Relaxed structures from a DFT study of these cases:
- the reaction O-H* + Hf(NMe2)4 → O-Hf(NMe2)3* + HNMe2 (Hf(NMe2)4 = tetrakis(dimethylamido)hafnium) at a full inhibitor layer of (dimethylamino)trimethylsilane (bound by SiMe3(NMe2) + H* → SiC3H9* + C2H7N; 3.0 per nm²), less one molecule per cell, on hydroxylated monoclinic ZrO2(-111), with 4.5 bridging OH per nm²
- tetrakis(dimethylamido)hafnium adsorbed on a full inhibitor layer of (dimethylamino)trimethylsilane (bound by SiMe3(NMe2) + H* → SiC3H9* + C2H7N; 3.0 per nm²), less one molecule per cell, on hydroxylated monoclinic ZrO2(-111), with 4.5 bridging OH per nm²
- the reaction O-[C3H9Si]* + Hf(NMe2)4 → O-Hf(NMe2)3* + [C3H9Si]NMe2 (Hf(NMe2)4 = tetrakis(dimethylamido)hafnium) at a full inhibitor layer of (dimethylamino)trimethylsilane (bound by SiMe3(NMe2) + H* → SiC3H9* + C2H7N; 3.0 per nm²), less one molecule per cell, on hydroxylated monoclinic ZrO2(-111), with 4.5 bridging OH per nm²
- the reaction O-H* + Hf(NMe2)4 → O-Hf(NMe2)3* + HNMe2 (Hf(NMe2)4 = tetrakis(dimethylamido)hafnium) at a full inhibitor layer of (dimethylamino)trimethylsilane (bound by SiMe3(NMe2) + H* → SiC3H9* + C2H7N; 3.0 per nm²) on hydroxylated monoclinic ZrO2(-111), with 4.5 bridging OH per nm²
- tetrakis(dimethylamido)hafnium adsorbed on a full inhibitor layer of (dimethylamino)trimethylsilane (bound by SiMe3(NMe2) + H* → SiC3H9* + C2H7N; 3.0 per nm²) on hydroxylated monoclinic ZrO2(-111), with 4.5 bridging OH per nm²
- the reaction O-[C3H9Si]* + Hf(NMe2)4 → O-Hf(NMe2)3* + [C3H9Si]NMe2 (Hf(NMe2)4 = tetrakis(dimethylamido)hafnium) at a full inhibitor layer of (dimethylamino)trimethylsilane (bound by SiMe3(NMe2) + H* → SiC3H9* + C2H7N; 3.0 per nm²) on hydroxylated monoclinic ZrO2(-111), with 4.5 bridging OH per nm²

They can include metastable forms and reference structures, such as a clean host or a free molecule. Learned potentials proposed many of the starting structures, and made any amorphous part.

A slab (C17H60HfN4O78Si3Zr36), relaxed in r2SCAN+rVV10 with the first 45 atoms held:
199
Lattice="11.9703 0 0 -4.9808 11.1149 0 0 0 30" pbc="T T F"
H 0.136 2.003 6.001
H 6.455 5.707 6.001
H 0.808 9.414 6
H 7.439 2.711 6.131
H 1.79 6.416 6.131
H -3.862 10.115 6.135
O -0.314 2.757 6.399
O 6.005 6.461 6.4
O 0.357 10.167 6.4
O 7.946 3.331 6.665
O 2.297 7.037 6.664
O -3.355 10.739 6.665
O 10.665 0.424 7.316
O 5.014 4.129 7.315
O -0.636 7.834 7.316
O 4.149 0.677 7.63
O 8.146 0.699 7.563
Zr 9.684 2.355 7.648
O -1.501 4.382 7.631
O 2.496 4.404 7.561
Zr 4.033 6.059 7.648
O -3.155 8.109 7.562
O 4.819 8.087 7.63
Zr -1.617 9.764 7.648
Zr 3.741 2.632 8.046
Zr -1.91 6.337 8.046
Zr 4.411 10.042 8.046
Zr 6.226 0.108 8.101
Zr 0.575 3.813 8.1
Zr 6.894 7.518 8.101
O 1.751 2.014 8.175
O 8.07 5.719 8.178
O 2.42 9.424 8.178
Zr 0.501 0.4 8.405
Zr 6.821 4.106 8.405
Zr 1.17 7.811 8.405
O 5.89 2.14 8.743
O 0.24 5.845 8.743
O 6.559 9.55 8.743
O -0.659 2.231 9.026
O 5.661 5.936 9.027
O 0.01 9.641 9.027
O 8.57 3.07 9.241
O 2.919 6.775 9.241
O -2.731 10.48 9.241
O 3.788 3.005 9.989
O -1.86 6.686 9.987
O 4.466 10.407 9.997
O 6.671 0.175 10.324
O 1.023 3.882 10.303
O 7.347 7.597 10.312
O 0.255 0.309 10.543
O 6.563 4.018 10.532
O 0.912 7.728 10.543
Zr 5.551 2.04 10.867
Zr -0.086 5.728 10.857
Zr 6.203 9.442 10.85
O 4.255 0.469 11.093
Zr -0.261 2.322 11.131
O -1.399 4.168 11.099
Zr 6.053 6.025 11.133
O 4.92 7.88 11.078
Zr 0.4 9.732 11.189
Zr 8.614 3.521 11.275
Zr 2.954 7.245 11.277
Zr -2.663 10.964 11.257
O 9.745 1.721 11.392
O 4.099 5.453 11.4
O -1.588 9.14 11.384
Zr 8.423 0.162 11.595
Zr 2.785 3.884 11.594
Zr -2.861 7.54 11.563
O 1.809 1.868 11.888
O 8.11 5.536 11.894
O 2.48 9.268 11.894
O 7.298 1.98 12.069
O 1.647 5.692 12.058
O -4.008 9.391 12.109
O 4.575 3.019 12.444
O -1.079 6.688 12.438
O 5.264 10.373 12.471
O -0.229 2.712 13.15
O 6.124 6.488 13.158
O 0.391 10.037 13.208
O 8.9 3.587 13.495
O 3.252 7.306 13.489
O -2.373 11.035 13.464
O 8.108 0.03 13.689
O 2.461 3.783 13.7
O -3.201 7.415 13.655
Zr 1.522 1.751 14.033
Zr 2.161 9.154 14.047
Zr 7.835 5.424 14.06
Zr -3.593 9.429 14.193
O 5.658 1.442 14.437
Zr 7.669 1.978 14.429
Zr 4.546 3.3 14.432
Zr 2.047 5.742 14.445
Zr -1.11 6.988 14.41
Zr 5.232 10.697 14.437
O 0.295 0.149 14.517
O 6.585 3.842 14.525
O 0.03 5.164 14.475
O 0.898 7.572 14.488
Zr -1.262 3.558 14.649
Zr 5.07 7.253 14.666
O 6.455 8.894 14.682
Zr -0.639 11.015 14.842
O 9.816 1.597 14.902
O 4.183 5.361 14.913
O -1.68 9.002 14.967
O 3.256 1.778 15.093
O -2.368 5.417 15.138
O 3.995 9.114 15.103
O 0.475 2.742 15.669
O 6.839 6.383 15.694
O 1.197 10.107 15.682
H 1.005 3.352 16.2
H 1.67 10.779 16.2
O 7.544 1.577 16.407
O 1.98 5.643 16.441
H 5.07 2.121 16.718
H -2.811 8.165 16.822
H 4.282 3.762 16.863
H 9.323 3.811 16.943
H -0.116 7.76 16.885
O -1.097 11.038 16.923
H -1.047 6.213 16.965
H 7.788 9.293 16.952
H 10.672 2.61 17.079
H 4.932 8.274 17.178
H -0.886 10.145 17.235
H 5.218 10.979 17.16
H 0.376 0.119 17.261
Si 7.051 6.919 17.25
C 8.219 8.364 17.34
H 1.561 1.411 17.357
C 4.889 2.973 17.372
C 9.761 2.998 17.538
C -0.347 6.875 17.492
H 5.869 3.438 17.55
H 4.626 6.562 17.582
Si 8.504 1.614 17.737
C 5.315 7.404 17.728
H 3.686 10.248 17.677
Si 1.248 5.949 17.874
C 4.385 11.067 17.869
C 0.853 0.831 17.956
H 0.153 3.734 18.231
H 7.32 4.625 18.187
H 0.063 1.519 18.295
H 8.811 5.57 18.326
H 1.191 9.203 18.281
H 1.28 10.96 18.295
C 7.722 5.617 18.39
H -0.873 7.231 18.38
H -3.476 8.581 18.375
H 10.038 3.449 18.492
N 4.258 2.557 18.594
H 2.756 7.83 18.565
C 0.898 4.339 18.743
H 1.812 3.742 18.82
H 5.241 7.686 18.781
C 1.096 10.087 18.926
H 4.824 10.91 18.857
C 2.299 6.961 19.036
N 1.522 0.196 19.054
H 3.948 4.592 19.06
Hf 3.518 0.651 19.15
H 6.482 1.865 19.221
C 7.567 1.95 19.326
H 7.463 5.872 19.422
C 4.335 3.671 19.523
H 3.094 6.353 19.468
H 7.035 9.854 19.474
N -0.198 10.195 19.552
H 7.784 2.954 19.697
H 1.909 10.038 19.669
H 5.376 3.885 19.815
H 0.533 4.516 19.759
H 1.679 7.321 19.861
C -4.364 10.661 19.962
H 7.876 1.246 20.102
H -0.441 8.19 20.226
H 11.841 0.249 20.371
H 3.762 3.48 20.428
C -0.4 9.224 20.602
H -3.819 10.231 20.805
N 3.374 1.139 21.15
H 1.407 1.87 21.09
H -1.337 9.425 21.125
H 0.411 9.258 21.348
H 5.359 0.624 21.6
C 2.245 1.784 21.783
C 4.498 1.111 22.062
H 2.496 2.801 22.131
H 4.807 2.127 22.358
H 1.903 1.231 22.672
H 4.256 0.571 22.991

A slab (C9H36O78Si3Zr36), relaxed in r2SCAN+rVV10 with the first 45 atoms held:
162
Lattice="11.9703 0 0 -4.9808 11.1149 0 0 0 27.5" pbc="T T F"
H 0.136 2.003 6.001
H 6.455 5.707 6.001
H 0.808 9.414 6
H 7.439 2.711 6.131
H 1.79 6.416 6.131
H -3.862 10.115 6.135
O -0.314 2.757 6.399
O 6.005 6.461 6.4
O 0.357 10.167 6.4
O 7.946 3.331 6.665
O 2.297 7.037 6.664
O -3.355 10.739 6.665
O 10.665 0.424 7.316
O 5.014 4.129 7.315
O -0.636 7.834 7.316
O 4.149 0.677 7.63
O 8.146 0.699 7.563
Zr 9.684 2.355 7.648
O -1.501 4.382 7.631
O 2.496 4.404 7.561
Zr 4.033 6.059 7.648
O -3.155 8.109 7.562
O 4.819 8.087 7.63
Zr -1.617 9.764 7.647
Zr 3.741 2.632 8.046
Zr -1.91 6.337 8.046
Zr 4.411 10.042 8.046
Zr 6.226 0.108 8.101
Zr 0.575 3.813 8.1
Zr 6.894 7.518 8.101
O 1.751 2.014 8.175
O 8.07 5.719 8.178
O 2.42 9.424 8.178
Zr 0.501 0.4 8.405
Zr 6.821 4.106 8.405
Zr 1.17 7.811 8.405
O 5.89 2.14 8.743
O 0.24 5.845 8.743
O 6.559 9.55 8.743
O -0.659 2.231 9.026
O 5.661 5.936 9.027
O 0.01 9.641 9.027
O 8.57 3.07 9.241
O 2.919 6.775 9.241
O -2.731 10.48 9.241
O 3.794 3.027 9.984
O -1.864 6.709 9.99
O 4.472 10.419 9.997
O 6.684 0.175 10.313
O 1.023 3.893 10.297
O 7.355 7.602 10.323
O 0.249 0.311 10.544
O 6.565 4.021 10.536
O 0.914 7.73 10.545
Zr -0.096 5.733 10.85
Zr 5.554 2.033 10.853
Zr 6.223 9.441 10.864
O 4.25 0.473 11.037
O 4.917 7.881 11.048
Zr -0.263 2.327 11.126
O -1.407 4.161 11.057
Zr 6.053 6.035 11.132
Zr 0.396 9.741 11.173
Zr 8.615 3.527 11.276
Zr 2.958 7.253 11.279
Zr -2.674 10.964 11.252
O 9.754 1.718 11.426
O 4.103 5.456 11.421
O -1.57 9.138 11.4
Zr 8.427 0.153 11.591
Zr 2.775 3.892 11.581
Zr -2.868 7.561 11.602
O 1.807 1.888 11.867
O 8.104 5.545 11.9
O 2.467 9.272 11.912
O 7.294 1.973 12.074
O 1.645 5.697 12.064
O -3.996 9.404 12.127
O 4.566 2.995 12.431
O -1.115 6.612 12.446
O 5.234 10.321 12.481
O -0.174 2.811 13.137
O 6.137 6.547 13.156
O 0.431 10.175 13.178
O -2.324 11.097 13.39
O 8.914 3.595 13.47
O 3.295 7.328 13.48
O 8.125 0.045 13.702
O 2.475 3.789 13.704
O -3.212 7.429 13.713
Zr 1.559 1.779 14.017
Zr 7.857 5.442 14.053
Zr 2.156 9.183 14.056
O 0.256 0.214 14.307
O 0.908 7.596 14.324
Zr -3.532 9.505 14.32
Zr 7.672 1.986 14.402
Zr 4.57 3.305 14.391
Zr 2.088 5.787 14.431
Zr -1.091 6.959 14.407
Zr 5.249 10.716 14.435
O 5.661 1.457 14.496
O 6.602 3.845 14.498
Zr -1.243 3.55 14.638
O 0.107 5.156 14.635
Zr 5.091 7.287 14.671
O -1.481 8.944 14.725
O 6.498 8.945 14.802
Zr -0.691 10.982 14.761
O 9.829 1.643 14.908
O 4.191 5.349 14.925
O -2.36 5.367 15.139
O 3.989 9.124 15.103
O 3.294 1.818 15.161
O 0.446 2.624 15.733
O 6.778 6.311 15.702
O 1.075 10.131 15.745
O -2.629 10.554 16.023
H 1.593 10.858 16.143
H 0.98 3.252 16.234
H 1.911 0.19 16.438
O 7.602 1.478 16.385
O 2.105 6.145 16.417
H -0.48 8.001 16.689
H -1.055 6.281 16.875
H 10.79 0.381 16.981
H 9.116 3.863 17.142
H 4.476 10.286 17.094
H 6.551 3.6 17.297
Si 6.539 6.112 17.323
C -0.48 7.102 17.319
H 4.217 7.082 17.259
H 10.617 2.945 17.442
H 4.914 4.282 17.366
C 9.9 0.067 17.541
H 5.447 8.353 17.526
Si 8.636 1.459 17.653
C 5.94 4.393 17.734
Si 1.275 6.608 17.743
C 5.176 7.316 17.742
C 9.579 3.089 17.763
H 2.356 8.834 17.815
H 8.906 5.913 18.041
H 8.382 7.596 17.992
H -1.029 7.387 18.22
C 8.074 6.581 18.259
H 0.669 4.323 18.521
H 5.269 10.885 18.534
C 2.015 8.118 18.567
H 9.615 3.493 18.779
H 5.914 4.241 18.817
H 4.964 7.264 18.813
C 1.227 5.168 18.937
H 7.139 0.199 19.158
C 7.635 1.173 19.203
H 2.237 4.818 19.166
H 2.849 7.894 19.232
H 1.24 8.613 19.16
H 6.861 1.933 19.326
H 7.895 6.556 19.337
H 0.746 5.441 19.88
H 8.265 1.182 20.097

A slab (C17H60HfN4O78Si3Zr36), relaxed in r2SCAN+rVV10 with the first 45 atoms held:
199
Lattice="11.9703 0 0 -4.9808 11.1149 0 0 0 30" pbc="T T F"
H 0.136 2.003 6.001
H 6.455 5.707 6.001
H 0.808 9.414 6
H 7.439 2.711 6.131
H 1.79 6.416 6.131
H -3.862 10.115 6.135
O -0.314 2.757 6.399
O 6.005 6.461 6.4
O 0.357 10.167 6.4
O 7.946 3.331 6.665
O 2.297 7.037 6.664
O -3.355 10.739 6.665
O 10.665 0.424 7.316
O 5.014 4.129 7.315
O -0.636 7.834 7.316
O 4.149 0.677 7.63
O 8.146 0.699 7.563
Zr 9.684 2.355 7.648
O -1.501 4.382 7.631
O 2.496 4.404 7.561
Zr 4.033 6.059 7.648
O -3.155 8.109 7.562
O 4.819 8.087 7.63
Zr -1.617 9.764 7.648
Zr 3.741 2.632 8.046
Zr -1.91 6.337 8.046
Zr 4.411 10.042 8.046
Zr 6.226 0.108 8.101
Zr 0.575 3.813 8.1
Zr 6.894 7.518 8.101
O 1.751 2.014 8.175
O 8.07 5.719 8.178
O 2.42 9.424 8.178
Zr 0.501 0.4 8.405
Zr 6.821 4.106 8.405
Zr 1.17 7.811 8.405
O 5.89 2.14 8.743
O 0.24 5.845 8.743
O 6.559 9.55 8.743
O -0.659 2.231 9.026
O 5.661 5.936 9.027
O 0.01 9.641 9.027
O 8.57 3.07 9.241
O 2.919 6.775 9.241
O -2.731 10.48 9.241
O 3.787 2.998 9.989
O -1.862 6.68 9.989
O 4.467 10.405 9.996
O 6.67 0.175 10.329
O 1.022 3.883 10.302
O 7.346 7.595 10.31
O 0.254 0.307 10.542
O 6.564 4.017 10.532
O 0.913 7.728 10.544
Zr 6.204 9.442 10.848
Zr 5.55 2.036 10.869
Zr -0.087 5.73 10.857
O 4.259 0.465 11.111
Zr -0.261 2.318 11.125
O -1.398 4.17 11.105
Zr 6.053 6.022 11.129
O 4.922 7.88 11.083
Zr 0.398 9.731 11.214
Zr 8.614 3.519 11.273
Zr 2.954 7.249 11.274
Zr -2.66 10.963 11.267
O 9.741 1.72 11.383
O 4.097 5.455 11.399
O -1.594 9.14 11.38
Zr 8.421 0.159 11.593
Zr 2.786 3.883 11.587
Zr -2.863 7.542 11.56
O 1.809 1.866 11.886
O 8.11 5.534 11.894
O 2.488 9.269 11.893
O 7.294 1.978 12.075
O 1.646 5.695 12.06
O -4.011 9.39 12.107
O 4.578 3.024 12.44
O -1.066 6.717 12.435
O 5.269 10.378 12.471
O -0.243 2.679 13.144
O 6.121 6.479 13.157
O 0.384 9.973 13.233
O 8.886 3.582 13.491
O 3.233 7.305 13.487
O -2.385 11.029 13.487
O 8.105 0.026 13.686
O 2.454 3.783 13.682
O -3.2 7.412 13.65
Zr 1.516 1.741 14.033
Zr 7.83 5.419 14.056
Zr 2.145 9.152 14.051
Zr -3.591 9.43 14.19
Zr 7.643 1.971 14.418
Zr 4.533 3.289 14.43
O 0.011 5.157 14.419
Zr 2.036 5.724 14.428
Zr -1.114 6.983 14.406
Zr 5.231 10.695 14.434
O 5.641 1.441 14.452
O 6.577 3.843 14.529
O 0.289 0.147 14.556
Zr -1.269 3.545 14.627
Zr 5.06 7.258 14.649
O 0.906 7.551 14.591
O 6.455 8.89 14.683
O 9.8 1.596 14.917
O 4.162 5.379 14.921
O -1.711 8.986 15.024
Zr -0.649 10.997 15.001
O 3.232 1.805 15.093
O -2.373 5.415 15.136
O 4.003 9.11 15.105
O 0.466 2.771 15.666
O 6.832 6.379 15.706
O 1.273 10.135 15.704
H 1.017 3.447 16.096
H 1.736 10.859 16.162
O 7.52 1.547 16.409
O 1.914 5.37 16.421
H 5.065 2.293 16.633
O 4.026 0.032 16.946
H 4.2 3.893 16.865
H -1.059 5.899 16.931
H -4.113 9.235 16.907
H 9.291 3.797 16.957
H -0.218 7.484 16.979
H -2.765 8.088 17.01
H 10.652 2.625 17.115
H 1.406 1.223 17.155
H 4.932 8.27 17.203
H 5.129 10.875 17.18
C 4.834 3.105 17.327
Si 7.037 6.894 17.261
C 8.216 8.329 17.401
H -4.719 11.016 17.413
H 5.794 3.59 17.549
C -0.409 6.549 17.526
C 9.725 2.99 17.562
H 4.619 6.554 17.569
Si 8.478 1.595 17.73
C 5.304 7.392 17.747
H 3.625 10.234 17.848
C 0.794 0.727 17.909
Si 1.23 5.69 17.865
H 1.227 9.313 17.934
C 4.349 11.051 17.928
H 0.03 1.446 18.234
H 7.305 4.604 18.246
H -0.921 9.092 18.216
H 0.133 3.532 18.428
C 7.7 5.603 18.424
H 8.788 5.556 18.365
H -0.971 6.793 18.428
H 2.634 7.689 18.435
N 4.213 2.567 18.512
H 9.975 3.444 18.523
H -3.63 8.602 18.453
Hf 3.612 0.577 18.843
H 1.857 3.488 18.769
C 0.961 4.116 18.819
H 5.218 7.65 18.805
H 1.117 10.825 18.813
C 2.274 6.798 18.947
C 0.89 9.753 18.869
H 4.845 10.971 18.899
N 1.601 0.279 19.013
H 6.419 1.878 19.142
N -0.561 9.523 19.061
H 3.992 4.552 19.169
C 7.501 1.898 19.303
H 3.138 6.263 19.336
H 7.434 5.883 19.449
C 4.306 3.572 19.553
H 7.743 2.871 19.738
H 1.455 9.341 19.702
H 7.158 10.021 19.726
H 1.683 7.113 19.811
H 5.338 3.695 19.924
H 0.755 4.328 19.873
H 7.741 1.145 20.058
C -4.178 10.852 20.082
H -1.981 8.483 20.185
C -0.914 8.708 20.227
H -0.356 7.767 20.259
H 3.672 3.341 20.406
H 0.119 0.489 20.511
N 4.128 0.661 20.887
H -3.55 10.473 20.89
H 2.282 1.671 21.146
H -0.723 9.274 21.135
H 1.073 10.953 21.142
C 5.286 0.376 21.698
C 3.147 1.333 21.724
H 5.752 1.301 22.078
H 3.575 2.217 22.225
H 2.773 0.671 22.523
H 0.051 10.886 22.587

A slab (C15H53HfN3O78Si3Zr36), relaxed in r2SCAN+rVV10 with the first 45 atoms held:
189
Lattice="11.9703 0 0 -4.9808 11.1149 0 0 0 30" pbc="T T F"
H 0.136 2.003 6.001
H 6.455 5.707 6.001
H 0.808 9.414 6
H 7.439 2.711 6.131
H 1.79 6.416 6.131
H -3.862 10.115 6.135
O -0.314 2.757 6.399
O 6.005 6.461 6.4
O 0.357 10.167 6.4
O 7.946 3.331 6.665
O 2.297 7.037 6.664
O -3.355 10.739 6.665
O 10.665 0.424 7.316
O 5.014 4.129 7.315
O -0.636 7.834 7.316
O 4.149 0.677 7.63
O 8.146 0.699 7.563
Zr 9.684 2.355 7.648
O -1.501 4.382 7.631
O 2.496 4.404 7.561
Zr 4.033 6.059 7.648
O -3.155 8.109 7.562
O 4.819 8.087 7.63
Zr -1.617 9.764 7.648
Zr 3.741 2.632 8.046
Zr -1.91 6.337 8.046
Zr 4.411 10.042 8.046
Zr 6.226 0.108 8.101
Zr 0.575 3.813 8.1
Zr 6.894 7.518 8.101
O 1.751 2.014 8.175
O 8.07 5.719 8.178
O 2.42 9.424 8.178
Zr 0.501 0.4 8.405
Zr 6.821 4.106 8.405
Zr 1.17 7.811 8.405
O 5.89 2.14 8.743
O 0.24 5.845 8.743
O 6.559 9.55 8.743
O -0.659 2.231 9.026
O 5.661 5.936 9.027
O 0.01 9.641 9.027
O 8.57 3.07 9.241
O 2.919 6.775 9.241
O -2.731 10.48 9.241
O 3.786 3.002 9.988
O -1.86 6.686 9.987
O 4.467 10.408 9.997
O 6.672 0.177 10.324
O 1.021 3.88 10.302
O 7.348 7.597 10.314
O 0.256 0.31 10.542
O 6.561 4.016 10.53
O 0.912 7.729 10.544
Zr 6.204 9.443 10.85
Zr 5.553 2.038 10.863
Zr -0.088 5.728 10.856
O 4.254 0.469 11.092
Zr -0.261 2.32 11.134
O -1.396 4.162 11.102
Zr 6.053 6.022 11.132
O 4.922 7.881 11.08
Zr 0.401 9.733 11.198
Zr 8.614 3.519 11.275
Zr 2.954 7.249 11.273
Zr -2.66 10.967 11.26
O 9.745 1.721 11.391
O 4.095 5.454 11.396
O -1.587 9.14 11.394
Zr 8.421 0.164 11.595
Zr 2.779 3.885 11.588
Zr -2.861 7.537 11.563
O 1.805 1.868 11.895
O 8.11 5.529 11.892
O 2.49 9.272 11.89
O 7.294 1.983 12.072
O 1.644 5.695 12.055
O -4.004 9.396 12.109
O 4.571 3.021 12.433
O -1.089 6.669 12.44
O 5.272 10.387 12.469
O -0.233 2.697 13.166
O 6.118 6.471 13.154
O 0.407 10.041 13.208
O 8.904 3.58 13.498
O 3.255 7.309 13.484
O -2.374 11.051 13.484
O -3.213 7.399 13.65
O 8.116 0.04 13.69
O 2.451 3.789 13.69
Zr 2.159 9.16 14.045
Zr 1.529 1.752 14.053
Zr 7.841 5.421 14.06
Zr -3.592 9.429 14.187
Zr 7.652 1.982 14.439
Zr 4.543 3.306 14.408
Zr 2.044 5.753 14.429
Zr -1.116 6.981 14.411
O 0.884 7.576 14.442
Zr 5.235 10.7 14.432
O 5.646 1.455 14.453
O 6.583 3.851 14.523
O 0.036 5.151 14.51
O 0.3 0.144 14.56
O 6.447 8.89 14.649
Zr -1.263 3.541 14.657
Zr 5.066 7.255 14.652
O 4.179 5.355 14.919
O -1.69 8.974 14.926
Zr -0.638 11 14.89
O 9.796 1.598 14.955
O 3.254 1.827 15.119
O 4.005 9.119 15.099
O -2.37 5.397 15.16
O 0.453 2.702 15.713
O 6.845 6.412 15.685
O 1.238 10.109 15.692
H 1.692 10.797 16.205
H 0.982 3.305 16.251
O 7.471 1.615 16.425
O 1.998 5.789 16.425
O -1.105 10.968 16.835
H 5.077 2.742 16.937
H -0.152 7.965 16.92
H -2.848 8.385 16.883
H 7.639 9.373 16.911
H -1.075 6.408 16.952
H 9.445 3.646 17.154
H 3.918 4.112 17.182
Si 7.068 6.962 17.229
H 4.895 8.226 17.203
H 10.646 2.328 17.331
C 8.133 8.492 17.336
H 4.862 10.7 17.273
C -0.355 7.047 17.485
H 4.665 6.515 17.627
H 0.851 1.259 17.678
C 4.586 3.388 17.68
Si 8.347 1.527 17.802
C 9.744 2.773 17.751
Si 1.209 6.063 17.827
C 5.326 7.379 17.755
H 3.278 10.149 17.813
H 7.463 4.652 18.006
C 4.051 10.904 17.98
H -0.122 3.989 18.055
H 5.397 3.974 18.135
H 8.908 5.643 18.216
C 7.819 5.641 18.299
H 6.847 11.042 18.282
H -0.866 7.351 18.403
H -3.652 8.744 18.386
H 1.556 3.696 18.505
Hf 3.549 0.556 18.591
C 0.536 0.738 18.589
C 0.736 4.419 18.568
N 3.898 2.583 18.666
H 9.984 3.159 18.745
H 2.617 7.942 18.69
H 0.661 9.406 18.689
H 5.268 7.676 18.805
H 4.467 10.743 18.979
C 2.287 6.967 19.05
H -0.06 1.451 19.182
N 1.666 0.234 19.332
C 7.317 1.88 19.315
H 3.177 6.382 19.284
H 6.416 1.262 19.364
H 7.005 2.924 19.369
H 7.565 5.794 19.352
H 0.461 4.512 19.623
C 0.676 9.703 19.74
H 3.241 4.282 19.755
C 3.722 3.308 19.909
H 1.741 7.115 19.984
H 1.709 9.994 19.994
N -0.257 10.775 19.982
H 7.917 1.672 20.207
H 0.436 8.819 20.348
H 7.548 9.816 20.281
H 4.684 3.495 20.415
C -3.737 10.649 20.52
H 3.08 2.748 20.595
H -2.88 10.232 21.051
H 0.698 0.195 21.213
C 4.778 0.113 21.354
H 4.045 0.903 21.539
H 5.771 0.512 21.615
H -0.421 10.407 22.054

A slab (C9H36O78Si3Zr36), relaxed in r2SCAN+rVV10 with the first 45 atoms held:
162
Lattice="11.9703 0 0 -4.9808 11.1149 0 0 0 27.5" pbc="T T F"
H 0.136 2.003 6.001
H 6.455 5.707 6.001
H 0.808 9.414 6
H 7.439 2.711 6.131
H 1.79 6.416 6.131
H -3.862 10.115 6.135
O -0.314 2.757 6.399
O 6.005 6.461 6.4
O 0.357 10.167 6.4
O 7.946 3.331 6.665
O 2.297 7.037 6.664
O -3.355 10.739 6.665
O 10.665 0.424 7.316
O 5.014 4.129 7.315
O -0.636 7.834 7.316
O 4.149 0.677 7.63
O 8.146 0.699 7.563
Zr 9.684 2.355 7.648
O -1.501 4.382 7.631
O 2.496 4.404 7.561
Zr 4.033 6.059 7.648
O -3.155 8.109 7.562
O 4.819 8.087 7.63
Zr -1.617 9.764 7.647
Zr 3.741 2.632 8.046
Zr -1.91 6.337 8.046
Zr 4.411 10.042 8.046
Zr 6.226 0.108 8.101
Zr 0.575 3.813 8.1
Zr 6.894 7.518 8.101
O 1.751 2.014 8.175
O 8.07 5.719 8.178
O 2.42 9.424 8.178
Zr 0.501 0.4 8.405
Zr 6.821 4.106 8.405
Zr 1.17 7.811 8.405
O 5.89 2.14 8.743
O 0.24 5.845 8.743
O 6.559 9.55 8.743
O -0.659 2.231 9.026
O 5.661 5.936 9.027
O 0.01 9.641 9.027
O 8.57 3.07 9.241
O 2.919 6.775 9.241
O -2.731 10.48 9.241
O 3.798 3.021 9.986
O -1.869 6.701 9.99
O 4.466 10.412 10
O 6.685 0.175 10.319
O 1.021 3.891 10.294
O 7.35 7.601 10.323
O 0.247 0.308 10.543
O 6.568 4.018 10.537
O 0.914 7.731 10.542
Zr -0.099 5.733 10.85
Zr 5.56 2.031 10.859
Zr 6.217 9.442 10.866
O 4.255 0.475 11.051
Zr -0.26 2.322 11.117
O -1.407 4.165 11.084
Zr 6.057 6.03 11.13
O 4.919 7.877 11.072
Zr 0.395 9.738 11.171
Zr -2.674 10.963 11.25
Zr 8.611 3.522 11.283
Zr 2.956 7.247 11.282
O 9.748 1.719 11.418
O 4.102 5.453 11.413
O -1.576 9.143 11.385
Zr 8.425 0.155 11.604
Zr 2.778 3.891 11.577
Zr -2.871 7.564 11.602
O 1.817 1.886 11.86
O 8.105 5.544 11.91
O 2.463 9.265 11.922
O 7.291 1.972 12.096
O 1.644 5.693 12.058
O -4.001 9.401 12.129
O 4.585 3.005 12.442
O -1.098 6.664 12.435
O 5.229 10.329 12.482
O -0.179 2.766 13.119
O 6.121 6.498 13.161
O 0.415 10.137 13.184
O -2.33 11.085 13.385
O 8.89 3.599 13.483
O 3.266 7.308 13.489
O 8.115 0.038 13.716
O 2.479 3.782 13.692
O -3.217 7.422 13.709
Zr 1.554 1.771 14.011
Zr 7.851 5.44 14.074
Zr 2.145 9.166 14.066
O 0.252 0.211 14.315
Zr -3.54 9.504 14.32
Zr 4.575 3.304 14.402
Zr -1.096 6.953 14.401
Zr 5.242 10.717 14.44
O 5.664 1.451 14.524
Zr 7.673 1.967 14.468
O 0.062 5.142 14.483
Zr 2.064 5.738 14.451
O 0.93 7.565 14.473
Zr -1.25 3.548 14.595
O 6.608 3.837 14.594
Zr 5.075 7.277 14.654
O -1.498 8.933 14.748
O 6.477 8.949 14.774
Zr -0.704 10.971 14.766
O 9.824 1.651 14.9
O 4.173 5.363 14.965
O 3.296 1.822 15.149
O 3.974 9.112 15.117
O -2.358 5.376 15.171
O 0.441 2.658 15.695
O 6.796 6.403 15.685
O 1.048 10.122 15.731
O -2.621 10.585 16.008
H 1.572 10.855 16.113
H 0.966 3.315 16.173
H 1.92 0.222 16.422
O 7.662 1.297 16.423
O 1.891 5.591 16.463
H -1.21 6.682 16.924
H 0.003 8.024 16.855
H 5.22 10.262 16.899
H 10.874 0.822 16.998
Si 6.853 6.64 17.319
H -3.045 8.044 17.283
H 4.719 7.975 17.317
C -0.356 7.163 17.425
C 10.196 0.097 17.454
H 7.483 9.03 17.491
H 4.39 6.248 17.561
H -0.735 4.047 17.673
Si 8.445 0.746 17.756
H 6.876 4.213 17.781
H 8.494 4.907 17.815
Si 0.973 5.886 17.78
C 5.09 7.055 17.795
C 7.946 8.08 17.766
H 2.518 9.557 17.813
C 7.456 5.078 18.112
C 0.065 4.345 18.358
H -0.774 7.554 18.357
H 5.639 10.942 18.428
H 0.717 3.479 18.5
C 2.525 10.416 18.488
H 1.484 10.664 18.711
H 9.243 2.891 18.752
H 8.126 8.102 18.845
H 5.016 7.253 18.868
H 2.498 7.433 18.996
C 8.616 2.057 19.071
H 7.425 5.116 19.203
C 2.003 6.486 19.217
H -0.412 4.556 19.32
H 7.65 2.462 19.375
H 3 10.106 19.424
H 2.772 5.761 19.493
H 9.086 1.613 19.954
H 1.362 6.641 20.089
